Relaxed surfaces of Zr2PbC (P63/mmc)

Miller indices refer to the conventional cell with roughly a = 3.4 Å, c = 14.7 Å. A slab's termination, or an adsorbate's site, needn't be the most stable one. Unless it was free, the lattice is the bulk crystal's, which may come from another functional.

A (0001) slab with Pb beyond the crystal's formula (C2Pb3Zr4), relaxed in PBEsol:
9
Lattice="3.3694 0 0 -1.6847 2.918 0 0 0 29.7854" pbc="T T F"
Pb 1.685 0.973 7.309
Zr 0 1.945 9.984
C 0 0 11.205
Zr 1.685 0.973 12.421
Pb 0 1.945 14.893
Zr 1.685 0.973 17.364
C 0 0 18.58
Zr 0 1.945 19.801
Pb 1.685 0.973 22.476

A (0001) slab with CZr2 beyond the crystal's formula (C3Pb2Zr6), relaxed in PBEsol:
11
Lattice="3.3694 0 0 -1.6847 2.918 0 0 0 32.2208" pbc="T T F"
Zr 1.685 0.973 7.516
C 0 0 8.717
Zr 0 1.945 9.942
Pb 1.685 0.973 12.42
Zr 0 1.945 14.888
C 0 0 16.11
Zr 1.685 0.973 17.333
Pb 0 1.945 19.801
Zr 1.685 0.973 22.278
C 0 0 23.504
Zr 0 1.945 24.705
